Relaxed structures: amorphous SiO2/HfO2 with an oxide layer of 75% Tb and 25% Sr

Each slab has the added oxide between SiO2 below and HfO2 above. Learned potentials melted, quenched and relaxed it. DFT then relaxed only its middle, for up to 12 steps.

A slab (Hf24O107Si24Sr2Tb6), relaxed in r2SCAN:
163
Lattice="10.5 0 0 0 10.5 0 0 0 30" pbc="T T F"
O 4.485 0.013 5.163
O 4.401 7.62 5.226
O 4.502 2.638 5.709
O 2.312 8.982 5.803
Si 3.951 9.093 5.762
O 3.802 5.15 5.905
Si 5.057 1.201 6.16
O 6.688 1.162 6.325
O 2.048 3.235 6.537
Si 4.222 6.594 6.506
Si 3.596 3.694 6.553
O 0.42 6.954 6.94
Si 1.615 8.083 7.012
O 8.996 0.065 7.212
O 10.227 4.294 7.163
O 5.656 6.439 7.249
O 4.698 9.013 7.226
O 8.428 6.353 7.438
O 2.917 7.122 7.421
Si 7.608 0.792 7.641
Si 0.862 3.185 7.638
O 4.47 0.941 7.677
Si 9.959 5.845 7.679
O 0.477 1.61 7.82
O 0.916 9.347 7.813
Si 10.395 0.1 8.074
O 4.059 3.789 8.101
Si 6.963 6.134 8.141
O 6.933 4.547 8.431
Si 5.059 10.08 8.373
O 8.03 2.126 8.512
O 6.671 10.283 8.54
O 1.39 3.783 9.064
O 0.282 6.155 9.196
Si 7.291 3.276 9.394
Si 2.998 3.918 9.414
O 6.984 7.071 9.442
O 9.977 10.464 9.634
O 4.152 9.874 9.707
O 2.576 7.867 9.926
O 2.852 5.393 10.124
Si 1.616 6.501 10.109
O 6.054 2.762 10.224
O 8.455 3.771 10.418
O 3.379 2.789 10.514
Si 3.507 8.877 10.831
O 1.7 0.663 10.86
Si 7.127 6.857 11.017
Si 0.13 0.224 11.072
Si 2.595 1.831 11.596
O 8.464 6.023 11.631
O 1.062 6.794 11.623
O 7.437 8.332 11.7
O 4.87 8.592 11.685
O 5.963 6.141 11.786
O 9.905 1.421 11.862
Si 8.443 4.366 11.913
O 0.022 9.337 11.938
O 6.411 0.32 12.23
O 2.551 8.902 12.221
Tb 5.66 2.341 12.255
O 1.592 2.808 12.388
Si 6.226 9.269 12.399
Si 1.065 8.198 12.462
O 3.696 1.21 12.562
O 9.842 3.986 12.61
Si 0.061 2.558 12.861
O 7.225 3.909 12.884
Sr 4.143 6.434 13.191
Tb 7.73 6.95 13.701
O 4.633 3.847 13.945
O 6.261 8.733 13.923
O 0.807 7.864 14.004
O 10.477 2.029 14.35
Sr 3.43 10.412 14.759
O 8.469 5.103 14.947
O 2.64 5.341 14.941
O 6.047 6.274 14.878
Si 3.566 4.042 15.201
Hf 6.471 4.313 15.183
O 3.828 7.941 15.186
O 6.937 2.386 15.39
O 2.77 2.603 15.532
O 8.521 7.84 15.454
Tb 10.037 9.432 15.647
Hf 2.046 7.312 15.805
O 8.592 0.462 15.979
Tb 9.271 2.69 16.017
O 1.687 9.297 16.05
Tb 5.757 8.095 16.217
O 4.695 4.235 16.384
O 5.287 10.224 16.434
Hf 8.786 6.166 16.631
Hf 6.837 0.965 16.809
O 0.21 6.7 16.76
Si 2.108 2.442 17.04
O 0.605 1.769 17.138
O 7.25 4.628 17.132
O 9.821 4.424 17.471
O 2.61 6.624 17.621
O 2.185 3.892 17.689
O 2.848 1.202 17.815
O 7.701 7.45 17.895
O 10.156 9.403 17.857
O 8.156 2.213 17.988
O 5.453 1.693 18.221
Hf 0.93 5.399 18.422
O 4.893 8.398 18.548
Hf 0.962 0.309 18.633
Tb 5.14 3.968 18.601
O 7.363 10.293 18.553
Hf 4.362 0.072 18.748
Hf 8.325 4.231 19.03
O 2.447 9.526 18.988
Hf 8.662 8.777 19.069
Hf 3 7.62 19.345
O 6.686 5.45 19.438
O 9.629 5.615 19.695
O 1.175 7.027 19.749
Hf 7.947 1.302 19.822
O 4.125 5.828 19.779
O 9.615 0.071 20.003
O 6.883 3.032 20.034
O 9.421 2.784 20.084
Hf 5.862 7.11 20.053
O 1.55 4.358 20.162
O 1.432 1.227 20.373
O 4.35 3.173 20.505
O 7.145 8.659 20.52
O 4.181 0.457 20.633
O 9.61 8.19 20.875
O 4.017 8.046 21.142
Hf 0.544 2.939 21.269
Hf 3.243 4.635 21.405
Hf 0.233 6.449 21.588
Hf 5.895 2.977 21.841
O 6.616 6.633 21.84
Hf 0.071 9.914 21.814
O 6.788 0.854 21.873
O 2.244 6.224 22.017
Hf 3.147 1.133 22.253
O 10.337 4.558 22.299
Hf 8.009 8.176 22.334
O 10.295 1.39 22.395
O 2.395 3.062 22.425
O 5.029 4.685 22.527
O 7.817 3.265 22.59
O 1.861 10.188 22.556
O 0.775 8.099 22.804
Hf 2.866 8.257 22.808
O 9.073 6.598 23.04
O 8.951 9.856 22.951
O 4.863 1.876 23.076
Hf 8.585 1.514 23.511
Hf 5.67 6.398 23.55
O 3.983 9.99 23.508
Hf 5.903 10.441 23.49
Hf 8.709 4.641 23.725
O 6.468 8.469 23.66
O 3.916 7.13 24.052
O 7.055 5.4 24.524
O 9.307 2.986 24.629
O 7.143 0.822 24.68

A slab (Hf24O107Si24Sr2Tb6), relaxed in r2SCAN:
163
Lattice="10.5 0 0 0 10.5 0 0 0 29" pbc="T T F"
O 0.985 2.749 5.125
O 1.237 5.369 5.251
O 4.037 5.784 5.322
O 2.121 0.061 5.498
O 10.129 0.573 5.499
O 2.299 7.861 5.476
O 9.185 4.072 5.707
Si 1.067 1.28 5.834
Si 0.334 4.105 5.822
O 6.572 4.59 5.81
Si 2.515 6.272 5.799
O 8.583 8.67 5.804
O 7.373 2.01 5.886
O 6.233 7.219 5.87
Si 5.492 5.781 6.136
Si 7.741 3.559 6.338
O 6.373 9.893 6.343
Si 1.964 9.177 6.373
Si 9.562 9.841 6.412
Si 7.108 8.425 6.503
Si 7.122 0.737 6.902
O 0.416 9.106 6.923
O 8.574 0.166 7.429
O 1.441 1.63 7.402
O 0.587 4.054 7.422
O 2.531 6.176 7.417
O 5.068 5.57 7.697
O 2.905 9.26 7.699
O 7.752 3.458 7.994
O 3.155 3.699 7.967
Si 1.657 3.068 8.139
O 7.347 8.009 8.062
O 6.284 1.317 8.158
Si 3.575 5.255 8.251
Si 6.76 2.641 9.021
Si 2.549 8.996 9.259
O 5.541 3.502 9.598
Si 7.571 8.416 9.63
O 1.099 9.621 9.609
O 1.159 2.822 9.651
O 2.357 7.429 9.65
O 3.748 5.41 9.833
O 9.054 8.981 10.018
O 6.421 9.473 10.095
O 3.742 9.664 10.124
O 7.613 2.204 10.341
O 7.332 7.048 10.486
Si 4.666 4.355 10.713
Si 0.024 9.113 10.71
O 1.116 5.1 10.763
Si 1.744 6.597 10.906
Si 0.675 3.549 11.004
Si 5.072 9.401 11.024
O 9.539 3.779 11.258
O 0.451 7.625 11.327
O 3.699 3.481 11.564
O 5.724 5.291 11.553
O 5.001 7.852 11.589
Si 8.369 2.692 11.664
Si 6.238 6.808 11.689
O 0.199 10.198 11.884
O 0.97 2.361 12.149
O 2.665 6.582 12.198
O 5.073 10.272 12.359
O 8.997 1.454 12.45
Si 0.049 1.069 12.75
O 7.51 3.527 12.775
Sr 3.645 1.673 12.921
O 6.996 7.102 13.088
Tb 8.63 5.58 13.273
Hf 1.607 7.182 13.749
O 0.199 5.608 13.766
O 2.707 8.856 14.074
Tb 4.888 8.835 14.233
O 0.393 0.813 14.267
O 5.272 2.969 14.304
Si 6.817 3.312 14.345
O 0.002 8.427 14.414
O 7.084 4.874 14.812
O 7.797 2.339 15.147
O 3.224 0.97 15.154
O 2.337 6.206 15.234
O 5.989 10.425 15.294
O 9.002 6.41 15.463
Tb 1.585 10.06 15.633
O 5.325 7.131 15.746
Si 9.601 7.953 15.661
Sr 4.083 4.533 15.883
O 8.224 8.712 15.941
Tb 0.569 5.272 16.041
Tb 8.037 0.448 16.076
O 1.591 3.418 16.321
Hf 7.073 6.424 16.273
Hf 4.576 0.75 16.485
O 3.848 9.237 16.564
O 0.17 7.871 16.874
O 4.913 2.594 17.24
O 10.441 0.545 17.356
O 6.493 4.993 17.47
Hf 4.61 7.792 17.701
O 6.682 0.68 17.849
O 2.814 0.816 17.825
O 3.391 6.251 17.77
Hf 1.405 2.348 17.93
O 10.052 5.407 18.09
O 6.61 7.443 18.087
O 10.081 2.595 18.853
Hf 6.013 2.677 18.87
Tb 10.244 7.563 19.038
O 2.072 3.786 19.065
O 4.721 9.329 19.135
O 8.659 9.315 19.2
Hf 10.008 0.426 19.339
O 1.174 9.296 19.324
O 7.687 3.866 19.443
Hf 6.547 5.7 19.406
Hf 3.116 5.344 19.536
Hf 6.784 10.101 19.535
Hf 2.859 10.269 19.543
O 4.962 4.196 19.554
Hf 9.591 4.357 19.634
O 1.408 1.231 19.989
O 8.144 1.159 20.004
O 5.085 1.282 19.971
O 8.434 6.37 20.003
O 1.434 6.467 20.029
O 4.824 6.691 19.974
O 3.093 0.016 21.62
O 6.602 0.02 21.618
O 10.103 0.019 21.613
O 3.091 5.268 21.622
O 6.6 5.273 21.618
O 10.098 5.272 21.624
O 3.096 2.54 21.82
O 6.598 2.544 21.81
O 10.097 2.547 21.812
O 3.106 7.793 21.817
O 6.605 7.796 21.808
O 10.108 7.794 21.817
Hf 1.345 1.426 22.103
Hf 4.848 1.429 22.105
Hf 8.35 1.429 22.099
Hf 1.355 6.677 22.11
Hf 4.855 6.68 22.104
Hf 8.354 6.679 22.104
Hf 3.097 4.012 23.205
Hf 6.6 4.014 23.199
Hf 10.097 4.012 23.205
Hf 3.106 9.262 23.205
Hf 6.607 9.262 23.2
Hf 10.108 9.265 23.201
O 1.349 0.051 23.575
O 4.851 0.053 23.573
O 8.359 0.053 23.569
O 1.343 2.86 23.632
O 4.851 2.864 23.63
O 8.347 2.863 23.628
O 1.349 5.301 23.582
O 4.847 5.304 23.571
O 8.346 5.305 23.577
O 1.359 8.109 23.637
O 4.861 8.112 23.632
O 8.354 8.113 23.63

A slab (Hf24O107Si24Sr2Tb6), relaxed in r2SCAN:
163
Lattice="10.5 0 0 0 10.5 0 0 0 29" pbc="T T F"
O 5.09 1.649 5.238
O 3.092 10.142 5.22
O 2.459 2.173 5.253
O 7.808 2.2 5.503
O 2.63 7.328 5.527
Si 3.602 1.123 5.723
O 10.441 2.784 5.818
O 6.095 4.151 5.764
O 2.141 4.635 5.911
O 9.418 0.23 5.981
Si 6.279 2.517 5.954
O 0.182 6.115 5.973
Si 1.507 3.139 6.15
Si 3.26 8.761 6.07
Si 9.194 1.832 6.279
Si 1.749 6.162 6.303
O 4.846 8.746 6.294
O 8.343 5.433 6.41
O 9.32 8.074 6.537
O 6.265 6.781 6.71
Si 6.777 5.261 6.755
O 7.219 9.412 6.833
Si 9.443 6.507 6.909
Si 8.832 9.543 6.934
Si 6.088 8.315 7.2
O 3.617 1.126 7.354
O 2.619 8.9 7.548
O 6.202 2.205 7.553
O 1.699 2.822 7.745
O 8.988 1.961 7.904
O 1.749 6.509 7.911
O 6.53 4.688 8.254
Si 3.077 2.262 8.381
O 9.324 9.931 8.432
O 4.138 3.494 8.481
O 9.465 6.393 8.541
Si 5.746 3.326 8.631
Si 2.61 7.685 8.623
O 5.972 8.357 8.833
O 3.969 6.852 8.936
Si 9.21 0.884 9.159
O 2.986 1.604 9.848
Si 5.157 7.482 9.921
O 1.854 8.322 9.886
O 0.096 1.24 9.969
O 6.13 2.82 10.067
O 8.119 0.861 10.346
Tb 9.963 5.605 10.412
O 5.687 6.275 10.768
O 4.514 8.561 11.047
O 10.074 3.607 11.056
O 1.647 6.078 11.28
Si 1.424 7.665 11.289
Si 3.053 1.702 11.446
Si 0.034 2.11 11.351
O 10.303 7.821 11.41
Si 5.934 2.726 11.636
O 8.085 9.25 11.665
O 8.181 6.502 11.808
O 4.251 2.789 11.884
Si 8.021 0.466 12.024
O 1.587 2.132 11.985
Sr 4.019 5.36 12.039
O 3.515 0.302 12.105
O 6.553 1.381 12.177
O 6.537 4.115 12.213
Si 8.891 7.989 12.232
Si 3.699 9.217 12.262
O 9.509 1.361 12.424
O 2.246 8.485 12.413
Si 7.296 5.444 12.821
O 7.827 0.098 13.655
O 8.522 4.926 13.738
O 6.117 6.169 13.665
O 4.388 8.947 13.746
O 9.157 7.985 13.814
Sr 6.888 8.561 14.675
Tb 9.015 1.3 14.992
O 5.224 3.266 15.129
O 2.205 7.969 15.163
Si 3.683 8.543 15.217
O 0.137 0.126 15.503
Tb 0.09 8.53 15.501
Hf 9.166 5.25 15.6
Tb 5.604 5.263 15.758
Tb 5.37 1.331 15.853
O 0.294 6.281 15.891
O 4.526 7.32 15.881
O 8.431 3.368 16.015
O 7.702 6.527 16.018
O 7.349 0.081 16.096
O 3.774 9.93 16.108
Tb 2.385 6.607 17.237
O 3.9 4.823 17.427
O 9.163 8.551 17.54
O 3.878 1.693 17.565
O 1.444 8.72 17.624
O 6.47 1.762 17.748
O 1.285 4.746 17.728
O 9.028 1.494 17.778
O 1.36 1.644 17.763
O 6.541 5.038 17.806
O 9.067 5.127 17.781
O 6.58 8.528 17.833
Hf 2.522 10.475 17.81
Hf 7.891 10.258 18.013
Hf 2.626 3.301 18.145
Hf 7.971 3.284 18.05
Hf 7.881 6.867 18.095
O 4.115 6.946 18.939
O 4.094 10.161 19.063
Hf 5.133 5.118 19.229
Hf 0.089 8.543 19.218
Hf 10.461 1.519 19.27
Hf 5.228 1.62 19.288
Hf 0.028 5.102 19.277
Hf 5.26 8.515 19.323
O 9.396 3.31 19.492
O 9.339 6.893 19.509
O 9.404 10.223 19.492
O 4.066 3.349 19.575
O 1.35 6.783 19.593
O 6.605 3.294 19.738
O 1.436 10.346 19.66
O 6.601 10.399 19.694
O 1.397 3.289 19.779
O 6.576 6.769 19.752
O 0.228 1.569 21.371
O 5.477 1.564 21.383
O 0.223 5.064 21.371
O 5.473 5.059 21.385
O 0.225 8.566 21.373
O 5.474 8.555 21.384
O 2.757 1.563 21.567
O 8.005 1.562 21.576
O 2.752 5.068 21.569
O 7.999 5.059 21.584
O 2.754 8.566 21.569
O 8.003 8.561 21.579
Hf 1.639 3.315 21.85
Hf 6.888 3.309 21.871
Hf 1.638 6.816 21.852
Hf 6.888 6.81 21.871
Hf 1.639 10.316 21.853
Hf 6.891 10.311 21.866
Hf 4.223 1.562 22.963
Hf 9.48 1.562 22.962
Hf 4.221 5.063 22.965
Hf 9.48 5.06 22.963
Hf 4.221 8.562 22.965
Hf 9.478 8.562 22.963
O 0.275 3.315 23.328
O 5.518 3.309 23.343
O 0.274 6.813 23.329
O 5.519 6.807 23.343
O 0.274 10.317 23.328
O 5.518 10.311 23.334
O 3.076 3.314 23.38
O 8.333 3.309 23.396
O 3.076 6.816 23.384
O 8.334 6.813 23.393
O 3.075 10.314 23.387
O 8.332 10.313 23.393

A slab (Hf24O107Si24Sr2Tb6), relaxed in r2SCAN:
163
Lattice="10.5 0 0 0 10.5 0 0 0 29" pbc="T T F"
O 4.387 8.602 5.15
O 2.157 7.042 5.29
O 7.006 9.18 5.315
O 1.742 9.541 5.368
O 4.971 0.527 5.56
O 9.665 8.575 5.577
Si 2.89 8.423 5.725
Si 5.517 9.542 5.866
O 5.868 2.868 6.004
O 2.182 4.626 6.029
O 10.315 5.756 5.969
O 10.125 0.453 6.097
O 7.888 6.806 6.073
Si 8.16 8.385 6.148
O 8.047 4.34 6.174
Si 0.329 9.527 6.187
O 3.144 2.26 6.312
Si 1.388 6 6.267
Si 4.702 1.822 6.471
O 0.4 2.81 6.488
Si 8.85 5.644 6.638
Si 1.938 3.24 6.792
Si 7.188 3.207 6.896
Si 9.874 1.693 7.069
O 8.286 2.009 7.051
O 3.113 8.473 7.342
O 5.635 9.435 7.48
O 8.072 8.752 7.743
O 0.643 9.047 7.725
O 1.496 6.551 7.798
O 4.987 1.571 8.063
O 8.966 5.626 8.261
Si 1.843 8.073 8.266
O 1.97 3.516 8.377
O 6.578 3.609 8.366
O 10.328 1.296 8.554
Si 6.776 9.222 8.606
Si 5.489 2.682 9.215
O 6.967 7.633 9.383
Si 8.275 6.594 9.485
O 6.611 10.245 9.817
O 4.059 2.945 9.939
Si 2.446 3.397 9.919
O 1.788 8.061 9.859
Si 10.248 1.908 10.056
O 9.263 3.259 10.101
O 9.605 7.296 10.088
O 7.701 5.366 10.435
O 1.263 2.351 10.521
O 6.498 2.84 10.582
Si 7.87 3.803 10.769
O 2.365 4.655 10.842
Si 0.473 7.797 10.878
O 9.522 0.978 11.109
O 0.227 9.269 11.461
Si 6.626 9.836 11.46
O 8.132 9.346 11.755
O 5.427 8.872 11.945
O 0.884 6.754 11.977
Si 9.523 10.139 12.081
Sr 0.327 4.519 12.153
O 6.244 0.64 12.324
O 8.018 3.767 12.4
Sr 3.256 6.202 12.53
Tb 5.711 2.706 12.949
O 9.714 0.056 13.576
O 4.696 4.498 13.64
Hf 4.796 9.977 13.617
O 4.121 1.381 13.691
O 3.515 8.284 13.818
Si 8.335 3.832 14.073
O 1.692 4.825 14.061
O 9.746 3.099 14.264
O 7.003 3.177 14.685
O 8.52 5.284 14.731
Tb 2.926 3.088 14.77
O 6.264 9.811 14.829
O 1.835 0.628 15.244
Tb 10.191 1.148 15.338
Si 3.303 7.997 15.404
Tb 5.873 5.068 15.646
Tb 0.165 5.087 15.689
O 1.829 7.594 15.934
O 3.843 9.57 15.882
O 4.522 7.053 15.975
O 8.204 8.411 16.016
Si 7.323 9.754 16.046
O 1.192 3.117 16.1
O 8.17 0.619 16.185
O 4.495 3.502 16.151
Si 2.715 0.135 16.45
O 3.172 1.398 17.399
O 10.053 6.61 17.505
O 6.492 9.373 17.535
O 6.622 6.637 17.627
O 10.224 1.382 17.674
O 10 4.027 17.705
O 6.454 4.072 17.674
O 2.152 9.724 17.657
O 6.222 1.474 17.838
Tb 8.172 2.477 17.835
O 10.008 9.146 17.936
Hf 4.988 7.761 18.014
Hf 1.164 7.87 18.019
Hf 8.377 7.872 17.98
Hf 1.195 2.787 18.118
Hf 4.737 2.798 18.074
O 2.889 4.052 18.103
O 3.085 7.152 18.181
Hf 6.413 0.106 19.32
Hf 10.054 0.071 19.323
Hf 6.628 5.239 19.339
Hf 9.964 5.239 19.342
Hf 2.946 0.069 19.438
Hf 3.048 5.489 19.441
O 8.253 1.049 19.462
O 1.163 6.395 19.495
O 4.943 6.432 19.543
O 8.317 6.414 19.492
O 4.711 9.159 19.55
O 1.338 1.238 19.556
O 4.568 1.226 19.635
O 8.049 9.054 19.697
O 1.035 3.869 19.846
O 4.825 3.941 19.79
O 8.213 3.864 19.771
O 1.264 9.104 19.839
O 2.956 5.009 21.457
O 6.457 5.005 21.456
O 9.955 5.008 21.455
O 2.962 10.254 21.452
O 6.457 10.258 21.454
O 9.963 10.259 21.451
O 2.959 2.481 21.642
O 6.454 2.48 21.647
O 9.956 2.483 21.649
O 6.461 7.727 21.644
O 2.956 7.729 21.653
O 9.953 7.732 21.65
Hf 1.207 3.598 21.935
Hf 4.705 3.6 21.937
Hf 8.205 3.598 21.938
Hf 1.206 8.845 21.935
Hf 4.709 8.846 21.936
Hf 8.206 8.848 21.935
Hf 2.959 1.01 23.034
Hf 6.455 1.012 23.038
Hf 9.958 1.01 23.036
Hf 2.953 6.26 23.042
Hf 6.457 6.262 23.039
Hf 9.952 6.26 23.041
O 1.204 4.964 23.411
O 4.703 4.968 23.412
O 8.204 4.968 23.411
O 1.211 10.214 23.406
O 4.71 10.217 23.409
O 8.21 10.221 23.403
O 1.21 2.156 23.459
O 4.704 2.161 23.465
O 8.204 2.161 23.465
O 1.2 7.406 23.465
O 4.709 7.409 23.463
O 8.202 7.412 23.47

A slab (Hf24O107Si24Sr2Tb6), relaxed in r2SCAN:
163
Lattice="10.5 0 0 0 10.5 0 0 0 29" pbc="T T F"
O 1.002 2.716 5.191
O 2.278 7.878 5.213
O 2.104 0.169 5.254
O 9.487 4.816 5.308
O 1.642 5.239 5.319
O 3.65 2.209 5.456
O 10.461 9.365 5.515
Si 0.465 4.179 5.733
Si 2.14 1.703 5.806
Si 1.547 9.244 5.795
O 4.192 6.049 5.898
Si 2.596 6.413 5.918
O 9.032 7.354 5.899
O 7.857 9.764 5.862
O 6.905 5.936 5.956
O 5.622 3.816 6.055
O 6.033 1.217 6.228
Si 8.516 5.862 6.169
Si 9.152 8.893 6.327
Si 4.952 2.414 6.404
Si 5.515 5.344 6.571
Si 6.982 0.121 6.93
O 0.287 3.91 7.323
O 2.01 1.713 7.442
O 1.738 9.137 7.398
O 2.138 6.531 7.473
O 8.753 5.523 7.733
O 6.092 9.52 7.76
O 8.085 0.843 7.913
O 4.447 2.524 7.954
O 9.304 9.105 7.962
O 5.449 5.414 8.207
O 3.814 0.083 8.322
Si 2.284 7.912 8.295
Si 9.769 4.477 8.423
Si 3.244 1.565 8.484
O 3.886 8.082 8.544
Si 4.805 9.402 8.731
Si 8.789 10.274 8.961
O 8.803 3.449 9.2
O 0.262 5.08 9.549
O 1.369 8.079 9.588
O 9.912 0.539 9.816
Si 5.431 5.098 9.823
O 2.883 1.944 10.016
O 7.832 9.703 10.118
O 4.455 3.877 10.239
O 5.329 9.397 10.276
O 6.873 4.597 10.493
O 4.846 6.425 10.521
Si 8.211 3.728 10.694
O 0.312 2.609 10.865
Si 0.427 4.207 10.902
Si 3.215 3.235 11.024
Si 9.737 1.451 11.142
O 1.998 4.295 11.227
Si 1.224 7.985 11.193
Si 6.762 9.175 11.208
O 8.269 2.217 11.335
O 9.393 4.59 11.596
O 2.356 6.916 11.57
O 10.302 7.551 11.696
O 7.19 7.739 11.811
O 1.647 9.472 11.85
Si 3.9 6.58 11.866
Sr 4.076 10.348 12.251
O 3.541 2.46 12.429
O 10.167 0.667 12.477
O 4.002 5.208 12.649
O 6.379 9.958 12.553
O 4.393 7.901 12.676
Tb 8.847 6.652 12.988
Si 0.899 10.294 13.084
O 6.827 5.885 13.634
O 2.158 0.711 13.673
Hf 6.065 7.813 13.824
Si 2.658 2.298 13.86
O 1.37 3.213 13.901
O 0.392 9.335 14.214
Tb 5.003 4.652 14.443
O 7.97 7.99 14.734
O 10.169 6.155 14.919
O 3.753 2.516 15.029
O 5.566 9.327 15.199
O 6.635 3.623 15.337
O 5.156 6.648 15.42
Tb 0.731 4.386 15.585
Tb 0.51 8.039 15.833
Tb 7.474 1.958 16.239
O 3.017 4.804 16.219
Sr 7.798 5.611 16.159
O 9.346 3.315 16.281
O 2.647 8.086 16.31
Hf 7.267 9.086 16.308
O 8.769 10.374 16.433
Tb 4.023 9.901 17.029
Hf 3.893 6.61 17.05
Hf 3.93 3.152 17.266
O 3.003 1.372 17.477
O 5.684 2.242 17.586
O 6.252 10.348 17.579
O 7.555 7.747 17.72
O 0.519 4.764 17.78
O 5.058 4.973 17.846
O 0.117 8.699 17.884
O 0.314 1.49 18.043
O 4.884 8.109 17.96
Hf 9.623 3.339 18.3
O 8.258 1.777 18.424
Hf 9.51 10.406 18.387
O 8.056 4.61 18.52
O 2.62 6.647 18.779
O 2.825 3.346 19.016
O 2.689 9.884 18.976
Hf 1.886 1.287 19.235
Hf 6.481 1.19 19.29
Hf 6.425 8.495 19.304
Hf 6.336 4.824 19.402
Hf 1.441 8.326 19.404
Hf 1.586 5.001 19.464
O 7.945 9.973 19.515
O 0.368 10.189 19.947
O 5.353 10.15 19.949
O 5.696 3.034 19.973
O 0.307 3.285 19.955
O 0.381 6.62 19.984
O 5.803 6.66 19.968
O 1.537 1.392 21.569
O 6.784 1.388 21.557
O 1.54 4.89 21.576
O 6.787 4.895 21.56
O 1.537 8.385 21.569
O 6.785 8.387 21.564
O 4.257 1.381 21.757
O 9.512 1.391 21.759
O 4.262 4.884 21.766
O 9.514 4.887 21.763
O 4.261 8.381 21.764
O 9.512 8.389 21.757
Hf 5.373 3.133 22.041
Hf 0.128 10.138 22.049
Hf 5.375 10.133 22.046
Hf 0.13 3.139 22.058
Hf 0.131 6.638 22.054
Hf 5.379 6.634 22.051
Hf 8.04 1.388 23.143
Hf 8.04 4.887 23.146
Hf 8.043 8.388 23.146
Hf 2.793 1.38 23.154
Hf 2.796 4.881 23.159
Hf 2.793 8.38 23.154
O 1.501 3.133 23.532
O 6.748 3.14 23.509
O 1.501 6.64 23.531
O 6.75 6.639 23.525
O 1.501 10.137 23.52
O 6.749 10.144 23.515
O 3.944 3.127 23.576
O 9.188 3.136 23.578
O 3.944 6.63 23.581
O 9.19 6.64 23.572
O 3.944 10.13 23.579
O 9.19 10.138 23.572

A slab (Hf24O107Si24Sr2Tb6), relaxed in r2SCAN:
163
Lattice="10.5 0 0 0 10.5 0 0 0 29" pbc="T T F"
O 3.56 4.599 5.075
O 1.228 3.155 5.278
O 6.222 5.467 5.329
O 5.62 2.829 5.401
O 1.014 5.761 5.428
O 0.452 0.403 5.673
Si 5.069 4.354 5.722
Si 2.032 4.522 5.727
O 8.871 6.285 5.743
O 6.392 0.08 5.786
O 6.923 8.059 5.851
O 0.21 8.219 5.933
Si 7.275 6.494 6.084
Si 0.953 1.858 6.239
Si 10.4 6.647 6.229
Si 6.131 1.59 6.353
Si 10.399 9.663 6.605
Si 7.186 9.444 6.665
O 2.431 1.623 6.848
O 8.786 9.761 6.776
O 7.603 1.926 6.912
O 10.278 2.245 7.293
O 4.848 4.446 7.328
O 2.263 4.556 7.339
O 5.017 1.381 7.507
O 8.531 4.134 7.668
O 7.056 6.276 7.676
Si 8.781 2.547 7.8
O 0.083 6.417 7.839
Si 3.51 1.493 8.041
O 0.661 9.747 8.051
O 6.623 9.384 8.2
Si 3.548 4.322 8.298
Si 7.683 5.137 8.607
O 3.064 0.186 8.85
O 3.448 2.837 8.945
O 8.827 8.129 9.033
Si 9.785 6.847 9.198
O 8.736 2.103 9.318
Si 1.56 10.213 9.303
O 3.573 5.393 9.499
O 6.617 4.385 9.566
O 8.781 5.683 9.644
Si 7.536 9.02 9.587
O 0.529 0.769 9.982
O 8.434 10.254 10.244
Si 9.432 1.019 10.273
O 1.968 9.058 10.343
O 0.325 6.921 10.439
O 6.62 8.423 10.755
Si 3.738 5.55 11.095
Si 6.445 4.28 11.182
O 3.405 7.113 11.488
O 5.274 5.387 11.566
O 9.424 1.745 11.701
O 6.059 2.819 11.656
Si 2.486 8.454 11.726
O 2.842 4.439 11.86
O 7.763 4.829 11.976
Si 0.208 6.867 12.042
O 9.2 7.121 12.611
O 1.179 8.037 12.603
O 0.704 5.503 12.679
Tb 5.576 8.313 12.747
O 3.413 9.401 12.657
O 0.815 0.38 12.955
Si 10.382 1.698 13.003
Si 1.768 4.348 13.084
Si 8.233 5.836 13.132
O 0.849 3.007 13.192
O 6.488 10.136 13.444
Tb 5.775 1.778 13.454
O 6.955 6.681 13.716
O 3.581 1.834 13.908
Sr 8.857 9.804 13.996
Hf 2.552 0.21 14.143
O 9.286 1.621 14.192
O 9.027 5.141 14.323
O 2.435 4.598 14.519
O 4.429 6.975 14.561
O 5.58 3.664 14.698
Hf 5.737 5.585 15.158
O 0.72 8.229 15.549
O 1.212 0.64 15.584
O 3.87 10.236 15.592
Sr 10.038 3.204 15.761
Tb 2.503 6.684 15.809
Tb 9.465 6.828 15.809
Tb 3.546 3.061 15.896
O 0.539 5.462 16.323
O 7.41 5.765 16.307
O 4.257 5.093 16.547
O 8.839 9.253 16.514
Hf 0.96 9.711 16.966
O 2.636 8.601 17.266
O 4.783 1.877 17.512
O 1.878 3.395 17.542
Hf 4.152 10.393 17.54
O 6.389 10.075 17.683
Si 8.053 10.099 17.705
O 8.964 0.974 17.822
O 2.302 0.632 17.98
O 9.431 6.56 18.011
O 2.448 6.174 18.117
O 5.875 6.675 18.136
O 9.114 3.924 18.177
Hf 7.605 5.464 18.257
Hf 0.659 5.039 18.351
Hf 4.388 5.313 18.58
O 6.207 4.139 18.747
O 0.615 8.885 18.893
O 8.214 9.222 19.113
O 4.075 9.119 19.209
Hf 2.213 2.251 19.326
Hf 2.475 7.888 19.326
Hf 5.557 2.345 19.419
Hf 9.383 2.262 19.452
O 3.838 3.652 19.532
Tb 6.069 8.329 19.499
Hf 9.553 7.8 19.591
O 0.606 3.6 19.72
O 7.465 1.627 19.942
O 0.489 1.151 19.962
O 4.029 1.173 19.992
O 0.65 6.483 19.972
O 4.025 6.629 20.038
O 7.75 6.601 19.98
O 2.307 2.478 21.626
O 5.809 2.481 21.623
O 9.301 2.484 21.627
O 2.323 7.727 21.619
O 5.816 7.73 21.619
O 9.309 7.732 21.626
O 2.315 5.2 21.819
O 5.815 5.202 21.821
O 9.315 5.205 21.829
O 2.312 10.452 21.815
O 5.816 10.455 21.814
O 9.314 10.454 21.817
Hf 0.562 1.067 22.108
Hf 4.063 1.069 22.104
Hf 7.563 1.073 22.106
Hf 0.567 6.315 22.109
Hf 4.067 6.318 22.105
Hf 7.563 6.321 22.111
Hf 2.313 3.731 23.211
Hf 5.812 3.732 23.211
Hf 9.311 3.732 23.216
Hf 2.317 8.98 23.204
Hf 5.816 8.983 23.203
Hf 9.314 8.984 23.209
O 0.557 2.436 23.582
O 4.062 2.438 23.578
O 7.556 2.439 23.584
O 0.567 4.878 23.641
O 4.061 4.881 23.637
O 7.562 4.882 23.641
O 0.572 7.686 23.576
O 4.071 7.688 23.577
O 7.561 7.691 23.583
O 0.565 10.127 23.634
O 4.064 10.131 23.629
O 7.566 10.133 23.631
